Relaxed structures from a DFT study of As on N's site next to a vacancy of N in GaN (P63mc)

They can include metastable forms, forms that only their symmetry keeps from distorting, and reference structures, such as a clean host or a free molecule. Many lattices were held, and may come from another functional. Learned potentials proposed many of the starting structures, and made any amorphous part.

A supercell with the defect (1 As, 78 Ga and 76 N atoms, charge +3), relaxed in r2SCAN:
155
Lattice="11.1438 -2.7574 5.1846 -1.592 -8.2721 10.3692 6.3679 -5.5148 -10.3692" pbc="T T T"
N 7.959 -6.446 -8.409
Ga 6.346 -7.36 -7.813
N 6.341 -7.362 -5.871
N 9.581 -7.369 -5.852
N 4.736 -4.614 -5.869
N 12.732 -7.349 -5.808
Ga 7.957 -6.525 -5.301
Ga 6.385 -9.178 -5.188
Ga 4.768 -6.439 -5.201
Ga 11.141 -6.448 -5.192
N 7.935 -6.572 -3.367
N 6.231 -3.626 -3.366
N 15.904 -9.201 -3.256
N 6.365 -9.223 -3.238
N 9.556 -9.199 -3.235
N 12.735 -9.207 -3.248
N 4.776 -6.431 -3.243
N 11.12 -6.431 -3.229
N 3.144 -3.665 -3.246
Ga 7.636 -4.78 -2.986
Ga 4.769 -10.11 -2.579
Ga 7.965 -10.115 -2.583
Ga 11.143 -10.114 -2.595
Ga 14.327 -10.118 -2.594
Ga 6.32 -7.415 -2.599
Ga 9.537 -7.38 -2.585
Ga 12.757 -7.404 -2.588
Ga 15.891 -7.371 -2.626
Ga 4.692 -4.601 -2.6
As 8.093 -4.52 -0.808
N 6.338 -7.406 -0.654
N 4.709 -4.587 -0.654
N 6.366 -12.863 -0.603
N 4.757 -10.126 -0.634
N 7.96 -10.113 -0.623
N 11.172 -10.136 -0.648
N 14.327 -10.114 -0.646
N 9.599 -7.43 -0.645
N 12.728 -7.357 -0.645
N 3.184 -7.346 -0.646
N 11.3 -4.595 -0.577
N 3.178 -1.838 -0.63
Ga 4.76 -11.953 0.005
Ga 11.161 -11.956 -0.004
Ga 7.952 -11.939 0.017
Ga 14.333 -11.942 0.004
Ga 9.589 -9.25 -0.002
Ga 6.343 -9.229 -0.006
Ga 12.744 -9.2 0.001
Ga 11.145 -6.47 0.044
Ga 4.775 -6.429 -0.002
Ga 14.314 -6.435 -0.009
Ga 3.13 -3.678 0.003
Ga 1.588 -0.922 0.002
Ga 7.973 -6.671 0.053
Ga 6.17 -3.549 0.053
N 9.557 -14.711 1.947
N 3.194 -9.172 1.938
N 6.366 -9.178 1.943
N 12.735 -9.192 1.95
N 4.779 -6.427 1.947
N 3.18 -3.684 1.948
N 4.754 -11.942 1.963
N 7.957 -11.945 2.017
N 11.16 -11.947 1.95
N 14.332 -11.948 1.953
N 9.572 -9.189 1.952
N 7.961 -6.461 1.973
N 1.592 -6.433 1.954
N 11.133 -6.429 1.973
N 6.349 -3.662 1.974
N 9.609 -3.646 2.011
Ga 6.325 -12.888 2.531
Ga 9.595 -12.887 2.538
Ga 7.966 -10.056 2.537
Ga 12.748 -12.861 2.602
Ga 4.78 -10.09 2.569
Ga 11.156 -10.112 2.595
Ga 14.322 -10.11 2.589
Ga 9.56 -7.357 2.617
Ga 12.72 -7.361 2.596
Ga 3.189 -7.338 2.592
Ga 6.351 -7.345 2.607
Ga 1.597 -4.596 2.598
Ga 4.764 -4.601 2.604
Ga 7.97 -4.591 2.552
Ga 11.181 -4.6 2.632
Ga 3.196 -1.853 2.569
Ga 6.369 -1.83 2.618
N 9.572 -12.879 4.546
N 1.651 -10.11 4.54
N 4.792 -10.078 4.515
N 7.966 -10.087 4.542
N 12.71 -7.363 4.54
N 3.194 -7.343 4.543
N 1.601 -4.586 4.546
N 4.781 -4.602 4.548
N 7.96 -4.6 4.51
N 14.316 -15.622 4.571
N 6.33 -12.884 4.577
N 12.732 -12.863 4.552
N 11.144 -10.114 4.551
N 6.369 -7.356 4.555
N 9.545 -7.361 4.56
N 11.147 -4.602 4.567
Ga 7.957 -11.95 4.711
Ga 4.682 -11.904 5.069
Ga 12.727 -14.699 5.187
Ga 11.16 -11.938 5.178
Ga 14.327 -11.937 5.174
Ga 3.213 -9.167 5.191
Ga 6.368 -9.182 5.175
Ga 9.572 -9.187 5.181
Ga 12.741 -9.191 5.186
Ga 1.626 -6.412 5.201
Ga 4.78 -6.433 5.186
Ga 7.958 -6.427 5.173
Ga 11.138 -6.442 5.181
Ga 3.196 -3.689 5.183
Ga 6.375 -3.687 5.166
Ga 9.541 -3.686 5.166
N 12.712 -14.695 7.137
N 11.154 -11.93 7.138
N 3.19 -9.179 7.141
N 6.366 -9.214 7.138
N 9.571 -9.2 7.139
N 1.598 -6.431 7.149
N 4.769 -6.438 7.137
N 7.959 -6.445 7.132
N 11.156 -6.441 7.125
Ga 12.802 -12.867 7.779
Ga 1.606 -10.11 7.791
Ga 4.755 -10.108 7.787
Ga 11.172 -10.095 7.814
Ga 0.017 -7.34 7.813
Ga 3.179 -7.345 7.792
Ga 6.349 -7.309 7.785
Ga 9.576 -7.301 7.779
Ga 9.879 -13.044 7.934
Ga 7.971 -9.755 7.933
N 4.741 -10.031 9.727
N 6.382 -7.362 9.729
N 3.172 -7.32 9.747
N 9.573 -7.315 9.722
N 11.174 -10.094 9.754
N 8.039 -9.987 9.791
Ga 11.279 -11.913 10.429
Ga 6.347 -9.176 10.42
Ga 3.148 -9.147 10.365
Ga 9.647 -9.099 10.428
Ga 8.282 -11.769 10.493
N 11.168 -11.933 12.357
N 6.371 -9.192 12.35
N 9.569 -9.187 12.355
Ga 7.971 -10.083 13.006
